Relaxed structures: R-3m Cs2O(10-14) on F-43m SiGe(110)

4 cells of Cs2O(10-14) on 6 of SiGe(110), with [04-4-1] along [001]; the film is strained by +2.1% and −4.7% in the plane and +1.8% along its normal. The learned potential PET-MAD placed the film on the substrate, for up to three pairs of terminations. DFT then relaxed up to 6 Å on each side of the interface, with the rest of the substrate held and the rest of the film rigid, and the same atoms of each slab alone.

The interface (56 Cs, 72 Ge, 12 H, 28 O and 72 Si atoms), relaxed in r2SCAN+rVV10:
240
Lattice="0 11.061 0 -11.7319 0 0 0 0 57.6" pbc="T T F"
H -11.718 0.519 6.807
H -7.808 0.519 6.807
H -3.897 0.519 6.807
H -9.77 3.64 6.777
H -5.859 3.64 6.777
H -1.949 3.64 6.777
H -11.718 6.05 6.807
H -7.808 6.05 6.807
H -3.897 6.05 6.807
H -9.77 9.171 6.777
H -5.859 9.171 6.777
H -1.949 9.171 6.777
Si -11.725 1.399 8.014
Si -7.814 1.399 8.014
Si -3.903 1.399 8.014
Ge -9.769 2.748 8.03
Ge -5.858 2.748 8.03
Ge -1.948 2.748 8.03
Si -11.725 6.929 8.014
Si -7.814 6.929 8.014
Si -3.903 6.929 8.014
Ge -9.769 8.278 8.03
Ge -5.858 8.278 8.03
Ge -1.948 8.278 8.03
Ge -11.725 0.002 9.949
Ge -7.814 0.002 9.949
Ge -3.903 0.002 9.949
Si -9.771 4.153 9.949
Si -5.86 4.153 9.949
Si -1.95 4.153 9.949
Ge -11.725 5.533 9.949
Ge -7.814 5.533 9.949
Ge -3.903 5.533 9.949
Si -9.771 9.684 9.949
Si -5.86 9.684 9.949
Si -1.95 9.684 9.949
Si -11.729 1.384 11.902
Si -7.819 1.384 11.902
Si -3.908 1.384 11.902
Ge -9.773 2.766 11.904
Ge -5.862 2.766 11.904
Ge -1.952 2.766 11.904
Si -11.729 6.914 11.902
Si -7.819 6.914 11.902
Si -3.908 6.914 11.902
Ge -9.773 8.297 11.904
Ge -5.862 8.297 11.904
Ge -1.952 8.297 11.904
Ge -7.821 0 13.858
Ge -3.911 0 13.858
Ge 0 0 13.858
Si -9.777 4.148 13.858
Si -5.866 4.148 13.858
Si -1.955 4.148 13.858
Ge -7.821 5.53 13.858
Ge -3.911 5.53 13.858
Ge 0 5.53 13.858
Si -9.777 9.678 13.858
Si -5.866 9.678 13.858
Si -1.955 9.678 13.858
Si -7.821 1.383 15.813
Si -3.911 1.383 15.813
Si 0 1.383 15.813
Ge -9.777 2.765 15.813
Ge -5.866 2.765 15.813
Ge -1.955 2.765 15.813
Si -7.821 6.913 15.813
Si -3.911 6.913 15.813
Si 0 6.913 15.813
Ge -9.777 8.296 15.813
Ge -5.866 8.296 15.813
Ge -1.955 8.296 15.813
Ge -7.821 0 17.768
Ge -3.911 0 17.768
Ge 0 0 17.768
Si -9.777 4.148 17.768
Si -5.866 4.148 17.768
Si -1.955 4.148 17.768
Ge -7.821 5.53 17.768
Ge -3.911 5.53 17.768
Ge 0 5.53 17.768
Si -9.777 9.678 17.768
Si -5.866 9.678 17.768
Si -1.955 9.678 17.768
Si -7.821 1.383 19.724
Si -3.911 1.383 19.724
Si 0 1.383 19.724
Ge -9.777 2.765 19.724
Ge -5.866 2.765 19.724
Ge -1.955 2.765 19.724
Si -7.821 6.913 19.724
Si -3.911 6.913 19.724
Si 0 6.913 19.724
Ge -9.777 8.296 19.724
Ge -5.866 8.296 19.724
Ge -1.955 8.296 19.724
Ge -7.821 0 21.679
Ge -3.911 0 21.679
Ge 0 0 21.679
Si -9.777 4.148 21.679
Si -5.866 4.148 21.679
Si -1.955 4.148 21.679
Ge -7.821 5.53 21.679
Ge -3.911 5.53 21.679
Ge 0 5.53 21.679
Si -9.777 9.678 21.679
Si -5.866 9.678 21.679
Si -1.955 9.678 21.679
Si -7.821 1.383 23.634
Si -3.911 1.383 23.634
Si 0 1.383 23.634
Ge -9.777 2.765 23.634
Ge -5.866 2.765 23.634
Ge -1.955 2.765 23.634
Si -7.821 6.913 23.634
Si -3.911 6.913 23.634
Si 0 6.913 23.634
Ge -9.777 8.296 23.634
Ge -5.866 8.296 23.634
Ge -1.955 8.296 23.634
Ge -7.813 0.019 25.62
Ge -3.93 0 25.599
Si -5.873 4.123 25.636
Si -9.762 4.152 25.591
Si -1.982 4.155 25.581
Ge -7.805 5.547 25.599
Ge -3.935 5.548 25.62
Ge -0.002 5.516 25.583
Si -9.767 9.693 25.581
Si -5.873 9.664 25.616
Si -1.967 9.684 25.578
Ge -0.008 11.057 25.589
Si -0.036 1.366 27.544
Ge -9.78 2.698 27.536
Si -11.708 6.889 27.535
Ge -1.954 8.236 27.498
Ge -9.769 8.276 27.536
Si -3.976 1.391 27.59
Ge -1.987 2.743 27.552
Si -7.806 6.904 27.594
Si -3.913 6.868 27.638
Ge -5.837 8.324 27.611
Si -7.828 1.319 27.654
Ge -5.923 2.807 27.667
Si -9.804 4.617 28.901
Si -2 4.627 28.998
Si -9.748 10.127 29.012
Si -1.855 9.951 29.118
Ge -4.072 10.655 29.177
Ge -7.783 5.575 29.577
Ge -11.699 0.267 29.705
Si -5.801 4.106 29.718
Ge -0.011 5.772 29.676
Ge -7.772 0.08 29.757
Ge -3.938 5.725 29.783
Si -6.013 9.412 29.781
O -5.816 3.291 31.101
Cs -2.868 2.307 31.536
Cs -9.555 7.926 32.094
Cs -8.947 3.151 32.254
Cs -3.067 8.561 32.733
Cs -6.117 5.942 32.775
Cs -5.852 0.425 32.885
Cs -0.456 5.611 33.237
Cs -0.328 10.956 33.196
O -3.095 0.427 33.365
O -8.655 5.588 33.413
O -0.241 8.316 33.523
Cs -6.944 2.671 35.696
O -3.843 8.001 35.742
O -6.587 0.018 35.847
O -9.566 2.5 35.907
Cs -0.694 2.547 35.943
Cs -9.648 5.341 35.907
Cs -3.655 5.269 35.923
Cs -6.599 8.196 35.876
Cs -9.422 10.798 35.919
Cs -3.763 10.831 35.947
O -0.854 5.304 35.998
Cs -0.97 8.076 36.077
Cs -9.821 2.454 38.744
Cs -1.022 5.219 38.744
Cs -3.955 7.985 38.744
Cs -6.888 10.75 38.744
O -0.925 2.44 38.823
O -3.858 5.205 38.823
O -6.791 7.971 38.823
O -9.724 10.736 38.823
Cs -3.748 2.422 38.886
Cs -6.681 5.188 38.886
Cs -9.614 7.953 38.886
Cs -0.815 10.718 38.886
Cs -1.131 2.352 41.679
Cs -4.064 5.117 41.679
Cs -6.997 7.882 41.679
Cs -9.93 10.648 41.679
Cs -6.789 2.32 41.822
O -3.967 2.338 41.759
Cs -9.722 5.085 41.822
O -6.9 5.103 41.759
O -9.833 7.868 41.759
Cs -0.923 7.85 41.822
Cs -3.856 10.616 41.822
O -1.034 10.633 41.759
Cs -4.172 2.249 44.615
Cs -7.105 5.015 44.615
Cs -10.038 7.78 44.615
Cs -1.239 10.545 44.615
O -7.008 2.235 44.695
O -9.941 5.001 44.695
O -1.142 7.766 44.695
O -4.075 10.531 44.695
Cs -9.831 2.218 44.758
Cs -1.032 4.983 44.758
Cs -3.965 7.748 44.758
Cs -6.898 10.513 44.758
Cs -1.278 2.087 47.464
Cs -4.211 4.852 47.464
Cs -7.144 7.618 47.464
Cs -10.077 10.383 47.464
Cs -7.284 2.116 47.591
Cs -10.217 4.881 47.591
Cs -1.418 7.646 47.591
Cs -4.351 10.411 47.591
O -10.133 2.11 47.682
O -1.334 4.876 47.682
O -4.267 7.641 47.682
O -7.2 10.406 47.682
O -2.012 1.641 50.068
O -4.945 4.406 50.068
O -7.878 7.172 50.068
O -10.811 9.937 50.068
Cs -10.736 1.628 50.422
Cs -1.937 4.393 50.422
Cs -4.87 7.159 50.422
Cs -7.803 9.924 50.422
Cs -4.624 1.88 50.783
Cs -7.557 4.645 50.783
Cs -10.49 7.41 50.783
Cs -1.691 10.176 50.783

The strained slab of R-3m Cs2O(10-14) alone (56 Cs and 28 O atoms), relaxed in r2SCAN+rVV10:
84
Lattice="0 11.061 0 -11.7319 0 0 0 0 32" pbc="T T F"
Cs -3.515 2.716 7.023
Cs -6.447 5.482 7.021
Cs -9.382 8.248 7.02
Cs -0.582 11.013 7.024
Cs -6.163 0.123 7.32
Cs -9.096 2.89 7.321
Cs -0.296 5.653 7.321
Cs -3.23 8.418 7.321
O -3.204 0.154 7.624
O -6.137 2.92 7.624
O -9.067 5.688 7.626
O -0.271 8.45 7.623
O -9.714 2.457 10.047
O -0.915 5.222 10.047
O -3.846 7.989 10.049
O -6.781 10.753 10.046
Cs -0.825 2.453 10.17
Cs -3.758 5.219 10.17
Cs -6.69 7.983 10.169
Cs -9.624 10.748 10.169
Cs -6.85 2.458 10.283
Cs -9.783 5.223 10.284
Cs -0.983 7.989 10.283
Cs -3.917 10.755 10.283
Cs -9.959 2.366 12.984
Cs -1.16 5.131 12.984
Cs -4.093 7.897 12.984
Cs -7.026 10.662 12.984
Cs -3.886 2.334 13.127
O -1.063 2.352 13.064
Cs -6.819 5.1 13.127
O -3.996 5.117 13.064
Cs -9.752 7.865 13.127
O -6.929 7.883 13.064
O -9.862 10.648 13.064
Cs -0.953 10.63 13.127
Cs -1.268 2.264 15.92
Cs -4.201 5.029 15.92
Cs -7.134 7.794 15.92
Cs -10.067 10.559 15.92
O -4.104 2.25 15.999
O -7.037 5.015 15.999
O -9.97 7.78 15.999
O -1.171 10.546 15.999
Cs -6.927 2.232 16.063
Cs -9.86 4.997 16.063
Cs -1.061 7.763 16.063
Cs -3.994 10.528 16.063
O -7.146 2.147 18.935
Cs -4.31 2.161 18.856
O -10.079 4.913 18.935
Cs -7.243 4.927 18.856
Cs -10.176 7.692 18.856
O -1.28 7.678 18.935
O -4.213 10.443 18.935
Cs -1.377 10.457 18.856
Cs -9.969 2.13 18.998
Cs -1.17 4.895 18.998
Cs -4.103 7.66 18.998
Cs -7.036 10.425 18.998
Cs -1.416 1.999 21.705
Cs -4.349 4.764 21.705
Cs -7.282 7.53 21.705
Cs -10.215 10.295 21.705
Cs -7.422 2.028 21.831
Cs -10.355 4.793 21.831
Cs -1.556 7.558 21.831
Cs -4.489 10.323 21.831
O -10.27 2.022 21.922
O -1.471 4.788 21.922
O -4.404 7.553 21.922
O -7.337 10.318 21.922
O -2.15 1.553 24.308
O -5.083 4.318 24.308
O -8.016 7.084 24.308
O -10.949 9.849 24.308
Cs -10.874 1.54 24.663
Cs -2.075 4.305 24.663
Cs -5.008 7.071 24.663
Cs -7.941 9.836 24.663
Cs -4.762 1.792 25.024
Cs -7.695 4.557 25.024
Cs -10.628 7.322 25.024
Cs -1.829 10.088 25.024
